Relaxed crystal structures

CaNiBN (P4/nmm), relaxed in r2SCAN:
{"group": "P4/nmm", "origin": 2, "cell": {"a": 3.505, "c": 7.589}, "sites": [["Ca", "2c", 0.25, 0.25, 0.6584], ["Ni", "2a", 0.75, 0.25, 0], ["B", "2c", 0.25, 0.25, 0.1527], ["N", "2c", 0.25, 0.25, 0.3356]]}

KCaNi4P4 (P4/mmm), relaxed in r2SCAN:
{"group": "P4/mmm", "cell": {"a": 3.846, "c": 11.042}, "sites": [["Ca", "1a", 0, 0, 0], ["K", "1d", 0.5, 0.5, 0.5], ["Ni", "4i", 0, 0.5, 0.2163], ["P", "2h", 0.5, 0.5, 0.1118], ["P", "2g", 0, 0, 0.3182]]}

KCa2Ni2Ru4P6 (I4/mmm), relaxed in r2SCAN:
{"group": "I4/mmm", "cell": {"a": 4.013, "c": 31.332}, "sites": [["K", "2a", 0, 0, 0], ["Ca", "4e", 0, 0, 0.3217], ["Ni", "4d", 0, 0.5, 0.25], ["Ru", "8g", 0, 0.5, 0.1014], ["P", "4e", 0, 0, 0.4348], ["P", "4e", 0, 0, 0.1379], ["P", "4e", 0, 0, 0.2147]]}

KCa4Ni4Ru8P12 (Cmmm), relaxed in r2SCAN:
{"group": "Cmmm", "cell": {"a": 5.669, "b": 31.577, "c": 5.669}, "sites": [["K", "2a", 0, 0, 0], ["Ca", "4i", 0, 0.3213, 0], ["Ca", "4j", 0, 0.1787, 0.5], ["Ni", "8m", 0.25, 0.25, 0.2497], ["Ru", "16r", 0.2508, 0.1026, 0.2508], ["P", "4i", 0, 0.4329, 0], ["P", "4j", 0, 0.0671, 0.5], ["P", "4i", 0, 0.1385, 0], ["P", "4j", 0, 0.3609, 0.5], ["P", "4i", 0, 0.2148, 0], ["P", "4j", 0, 0.2851, 0.5]]}

KCa2Ni2Ru4Si2P4 (I4/mmm), relaxed in r2SCAN:
{"group": "I4/mmm", "cell": {"a": 4.019, "c": 31.785}, "sites": [["K", "2a", 0, 0, 0], ["Ca", "4e", 0, 0, 0.3238], ["Ni", "4d", 0, 0.5, 0.25], ["Ru", "8g", 0, 0.5, 0.0997], ["P", "4e", 0, 0, 0.4357], ["P", "4e", 0, 0, 0.1364], ["Si", "4e", 0, 0, 0.2152]]}

KCa3Ni3Ru6P9 (Fmmm), relaxed in r2SCAN:
{"group": "Fmmm", "cell": {"a": 5.669, "b": 17.011, "c": 31.57}, "sites": [["K", "8h", 0, 0.3443, 0], ["Ca", "8i", 0, 0, 0.3212], ["Ca", "16m", 0, 0.3332, 0.3213], ["Ni", "8f", 0.25, 0.25, 0.25], ["Ni", "16k", 0.25, 0.0834, 0.25], ["Ru", "16j", 0.25, 0.25, 0.1023], ["Ru", "32p", 0.2497, 0.0833, 0.1027], ["P", "8i", 0, 0, 0.4328], ["P", "16m", 0, 0.3335, 0.4333], ["P", "8i", 0, 0, 0.1389], ["P", "16m", 0, 0.3333, 0.1387], ["P", "8i", 0, 0, 0.215], ["P", "16m", 0, 0.3333, 0.2149]]}

KCa2Ni2Os4P6 (I4/mmm), relaxed in r2SCAN:
{"group": "I4/mmm", "cell": {"a": 4.031, "c": 31.379}, "sites": [["K", "2a", 0, 0, 0], ["Ca", "4e", 0, 0, 0.3209], ["Ni", "4d", 0, 0.5, 0.25], ["Os", "8g", 0, 0.5, 0.1019], ["P", "4e", 0, 0, 0.4353], ["P", "4e", 0, 0, 0.1383], ["P", "4e", 0, 0, 0.2151]]}

Cs3Ca8Ni8Ru16Si8P16 (Immm), relaxed in r2SCAN:
{"group": "Immm", "cell": {"a": 5.682, "b": 11.372, "c": 33.574}, "sites": [["Cs", "2d", 0.5, 0, 0.5], ["Cs", "4h", 0, 0.2734, 0.5], ["Ca", "4i", 0, 0, 0.32], ["Ca", "4j", 0.5, 0, 0.1803], ["Ca", "8l", 0, 0.25, 0.1802], ["Ni", "16o", 0.2506, 0.125, 0.2501], ["Ru", "16o", 0.2494, 0.1249, 0.1082], ["Ru", "16o", 0.2498, 0.3751, 0.1075], ["P", "4i", 0, 0, 0.4261], ["P", "4j", 0.5, 0, 0.0752], ["P", "8l", 0, 0.2494, 0.0744], ["P", "4i", 0, 0, 0.143], ["P", "4j", 0.5, 0, 0.3577], ["P", "8l", 0, 0.2495, 0.3576], ["Si", "4i", 0, 0, 0.2172], ["Si", "4j", 0.5, 0, 0.2832], ["Si", "8l", 0, 0.2497, 0.283]]}

K2Ca9Ni6Ru18P24 (Cmm2), relaxed in r2SCAN:
{"group": "Cmm2", "cell": {"a": 5.687, "b": 17.065, "c": 20.644}, "sites": [["K", "4e", 0, 0.3439, 0.001], ["P", "2b", 0, 0.5, 0.1031], ["P", "4e", 0, 0.1665, 0.1024], ["Ru", "4c", 0.25, 0.25, 0.1564], ["Ru", "8f", 0.2497, 0.0833, 0.157], ["P", "2a", 0, 0, 0.2122], ["P", "4e", 0, 0.3333, 0.2117], ["Ca", "2b", 0, 0.5, 0.273], ["Ca", "4e", 0, 0.1668, 0.2728], ["P", "2a", 0, 0, 0.3284], ["P", "4e", 0, 0.3333, 0.3282], ["Ni", "4c", 0.25, 0.25, 0.3813], ["Ni", "8f", 0.2499, 0.0834, 0.3814], ["P", "2b", 0, 0.5, 0.4348], ["P", "4e", 0, 0.1667, 0.4348], ["Ca", "2a", 0, 0, 0.4902], ["Ca", "4e", 0, 0.3333, 0.4902], ["P", "2b", 0, 0.5, 0.5523], ["P", "4e", 0, 0.1667, 0.5523], ["Ru", "4c", 0.25, 0.25, 0.6092], ["Ru", "8f", 0.25, 0.0834, 0.6093], ["P", "2a", 0, 0, 0.6645], ["P", "4e", 0, 0.3333, 0.6645], ["Ca", "2b", 0, 0.5, 0.7282], ["Ca", "4e", 0, 0.167, 0.7285], ["P", "2a", 0, 0, 0.7906], ["P", "4e", 0, 0.3332, 0.7913], ["Ru", "4c", 0.25, 0.25, 0.8457], ["Ru", "8f", 0.2496, 0.0833, 0.8448], ["P", "2b", 0, 0.5, 0.8989], ["P", "4e", 0, 0.1664, 0.8998]]}

K2Ca9Ni6Ru18P24 (P4mm), relaxed in r2SCAN:
{"group": "P4mm", "cell": {"a": 4.018, "c": 60.276}, "sites": [["P", "1b", 0.5, 0.5, 0.0188], ["Ru", "2c", 0.5, 0, 0.0374], ["P", "1a", 0, 0, 0.0557], ["Ca", "1b", 0.5, 0.5, 0.0797], ["P", "1a", 0, 0, 0.1031], ["Ru", "2c", 0.5, 0, 0.1218], ["P", "1b", 0.5, 0.5, 0.1413], ["Ca", "1a", 0, 0, 0.1624], ["P", "1b", 0.5, 0.5, 0.1814], ["Ni", "2c", 0.5, 0, 0.1997], ["P", "1a", 0, 0, 0.218], ["Ca", "1b", 0.5, 0.5, 0.2369], ["P", "1a", 0, 0, 0.2579], ["Ru", "2c", 0.5, 0, 0.2769], ["P", "1b", 0.5, 0.5, 0.2956], ["K", "1a", 0, 0, 0.3294], ["P", "1b", 0.5, 0.5, 0.3633], ["Ru", "2c", 0.5, 0, 0.382], ["P", "1a", 0, 0, 0.401], ["Ca", "1b", 0.5, 0.5, 0.422], ["P", "1a", 0, 0, 0.4409], ["Ni", "2c", 0.5, 0, 0.4592], ["P", "1b", 0.5, 0.5, 0.4774], ["Ca", "1a", 0, 0, 0.4964], ["P", "1b", 0.5, 0.5, 0.5176], ["Ru", "2c", 0.5, 0, 0.5372], ["P", "1a", 0, 0, 0.556], ["Ca", "1b", 0.5, 0.5, 0.5783], ["P", "1a", 0, 0, 0.6002], ["Ru", "2c", 0.5, 0, 0.6188], ["P", "1b", 0.5, 0.5, 0.6376], ["K", "1a", 0, 0, 0.6713], ["P", "1b", 0.5, 0.5, 0.7051], ["Ru", "2c", 0.5, 0, 0.7239], ["P", "1a", 0, 0, 0.7428], ["Ca", "1b", 0.5, 0.5, 0.7638], ["P", "1a", 0, 0, 0.7827], ["Ni", "2c", 0.5, 0, 0.801], ["P", "1b", 0.5, 0.5, 0.8193], ["Ca", "1a", 0, 0, 0.8384], ["P", "1b", 0.5, 0.5, 0.8594], ["Ru", "2c", 0.5, 0, 0.8789], ["P", "1a", 0, 0, 0.8976], ["Ca", "1b", 0.5, 0.5, 0.9211], ["P", "1a", 0, 0, 0.945], ["Ru", "2c", 0.5, 0, 0.9633], ["P", "1b", 0.5, 0.5, 0.9819]]}

K2Ca9Ni6Ru18P24 (C222), relaxed in r2SCAN:
{"group": "C222", "cell": {"a": 5.646, "b": 16.942, "c": 20.918}, "sites": [["K", "4g", 0, 0.344, 0], ["P", "4j", 0, 0.5, 0.1009], ["P", "8l", 0, 0.1664, 0.1001], ["Ru", "4k", 0.25, 0.25, 0.1547], ["Ru", "4k", 0.25, 0.25, 0.8458], ["Ru", "8l", 0.2496, 0.0833, 0.1549], ["Ru", "8l", 0.7503, 0.0833, 0.1554], ["P", "4i", 0, 0, 0.2097], ["P", "8l", 0, 0.3332, 0.2092], ["Ca", "4j", 0, 0.5, 0.2698], ["Ca", "8l", 0, 0.1669, 0.2696], ["P", "4i", 0, 0, 0.3276], ["P", "8l", 0, 0.3333, 0.3276], ["Ni", "8l", 0.25, 0.0833, 0.3849], ["Ni", "4k", 0.25, 0.25, 0.6151], ["Ru", "8l", 0.7499, 0.0834, 0.3843], ["Ru", "4k", 0.25, 0.25, 0.3843], ["P", "4j", 0, 0.5, 0.4427], ["P", "8l", 0, 0.1667, 0.4428], ["Ca", "2d", 0, 0, 0.5], ["Ca", "4h", 0, 0.3334, 0.5]]}
